Relaxed structures: In0.1875Al0.3125Ga0.5As/In0.5625Al0.1875Ga0.25As on In0.1875Al0.3125Ga0.5As(001)

Each layer is strained to the substrate's lattice, and an alloy is one quasirandom cell.

Bulk In0.1875Al0.3125Ga0.5As, strained in its (001) plane (5 Al, 16 As, 8 Ga and 3 In atoms), relaxed in r2SCAN+rVV10:
32
Lattice="8.1133 0 0 0 8.1133 0 0 0 11.4694" pbc="T T T"
In 0.013 0.021 0.739
Al 0.012 4.034 0.729
Ga 4.044 4.041 0.744
Al 4.044 0.022 0.754
As 2.036 4.045 2.149
As 6.074 4.056 2.128
As 5.995 0 2.236
As 2.123 0.009 2.26
Ga 2.057 2.061 3.584
Ga 6.051 2.06 3.584
Al 2.057 6.052 3.588
Ga 6.051 6.051 3.59
As 0.009 2.114 4.914
As 0 5.99 4.936
As 4.042 2.042 5.017
As 4.053 6.075 5.04
In 0.024 0.01 6.43
Ga 4.044 0.017 6.433
Ga 0.016 4.038 6.415
Ga 4.043 4.043 6.425
As 6.077 3.969 7.778
As 5.995 0.094 7.886
As 2.042 4.055 7.859
As 2.13 8.11 7.972
Al 2.058 2.059 9.311
Ga 6.046 2.067 9.312
Al 2.066 6.051 9.319
In 6.05 6.054 9.323
As 8.109 2.123 10.661
As 4.052 2.043 10.776
As 0.1 5.987 10.751
As 3.96 6.082 10.867

Bulk In0.5625Al0.1875Ga0.25As, strained in its (001) plane (3 Al, 16 As, 4 Ga and 9 In atoms), relaxed in r2SCAN+rVV10:
32
Lattice="8.1133 0 0 0 8.1133 0 0 0 12.1118" pbc="T T T"
In 4.109 0.013 0.735
In 8.057 0.013 0.731
Ga 4.113 4.043 0.726
In 8.066 4.043 0.726
As 2.137 4.056 2.15
As 5.981 3.959 2.291
As 2.025 8.109 2.274
As 6.084 0.105 2.418
In 2.069 2.068 3.838
Al 6.049 2.072 3.844
In 2.074 6.041 3.835
In 6.05 6.049 3.832
As 8.009 2.14 5.297
As 4.169 2.028 5.414
As 8.106 5.984 5.386
As 4.075 6.09 5.502
In 8.052 0.024 6.842
Ga 4.102 4.042 6.839
Ga 8.059 4.042 6.83
Al 4.107 0.018 6.85
As 2.022 4.04 8.13
As 2.129 0.01 8.237
As 6.08 4.049 8.326
As 5.969 0 8.439
In 2.065 2.063 9.794
Al 6.052 2.056 9.794
In 2.062 6.045 9.785
Ga 6.05 6.046 9.793
As 8.016 2.027 11.214
As 8.011 6.085 11.234
As 4.159 2.132 11.331
As 4.161 5.983 11.35

A superlattice of the two layers (12 Al, 48 As, 17 Ga and 19 In atoms), relaxed in r2SCAN:
96
Lattice="8.1133 0 0 0 8.1133 0 0 0 35.3718" pbc="T T T"
In 8.107 0.026 0.735
Al 4.072 0.024 0.785
Ga 4.07 4.042 0.754
Al 8.105 4.037 0.762
As 2.044 4.049 2.136
As 2.117 0.011 2.243
As 6.073 4.056 2.174
As 6.005 0.004 2.276
Ga 2.06 2.064 3.575
Ga 6.055 2.061 3.613
Al 2.059 6.056 3.579
Ga 6.054 6.055 3.616
As 0.021 2.116 4.921
As 0.012 5.991 4.94
As 4.035 2.042 5.023
As 4.046 6.078 5.043
In 0.032 0.01 6.433
Ga 4.041 0.018 6.434
Ga 0.023 4.039 6.416
Ga 4.04 4.045 6.425
As 6.079 3.972 7.77
As 5.996 0.096 7.878
As 2.042 4.057 7.859
As 2.133 8.11 7.974
Al 2.058 2.06 9.302
Ga 6.047 2.069 9.301
Al 2.067 6.051 9.31
In 6.051 6.056 9.317
As 0 2.117 10.647
As 0.104 5.995 10.739
As 4.049 2.048 10.76
As 3.956 6.075 10.852
In 0.021 0.023 12.206
Al 4.039 0.022 12.189
Al 0.018 4.035 12.168
Ga 4.039 4.04 12.207
As 2.019 4.046 13.609
As 6.091 4.056 13.558
As 2.146 0.008 13.719
As 5.975 -0.001 13.665
Ga 2.059 2.061 15.045
Ga 6.051 2.061 15.003
Al 2.059 6.052 15.049
Ga 6.05 6.05 15.011
As 8.1 2.028 16.339
As 8.095 6.084 16.358
As 4.067 2.127 16.451
As 4.074 5.979 16.472
In 4.082 0.01 17.976
In 8.083 0.013 17.967
Ga 4.078 4.038 17.96
In 8.085 4.043 17.972
As 2.133 4.051 19.417
As 5.972 3.955 19.496
As 2.023 8.106 19.539
As 6.085 0.103 19.623
In 6.047 6.046 21.042
In 2.068 2.062 21.087
Al 6.047 2.069 21.056
In 2.073 6.039 21.084
As 7.997 2.14 22.519
As 4.178 2.025 22.638
As 8.094 5.982 22.61
As 4.085 6.089 22.728
Al 4.109 0.017 24.07
In 8.044 0.024 24.058
Ga 4.105 4.041 24.058
Ga 8.053 4.041 24.051
As 2.021 4.038 25.343
As 2.126 0.01 25.447
As 6.078 4.046 25.543
As 5.967 0.001 25.655
In 2.064 2.06 27.006
Al 6.053 2.055 27.002
In 2.062 6.045 26.994
Ga 6.05 6.045 26.997
As 8.012 2.028 28.42
As 8.007 6.083 28.438
As 4.163 2.131 28.534
As 4.165 5.983 28.552
In 4.112 0.013 30.045
In 8.047 0.012 30.042
Ga 4.118 4.043 30.035
In 8.06 4.044 30.041
As 2.138 4.056 31.443
As 5.977 3.957 31.614
As 2.022 8.107 31.565
As 6.08 0.104 31.738
In 2.068 2.065 33.117
In 2.076 6.042 33.118
Al 6.047 2.068 33.164
In 6.049 6.05 33.153
As 8.027 2.153 34.591
As 4.144 2.024 34.714
As 0.015 5.97 34.683
As 4.054 6.098 34.805
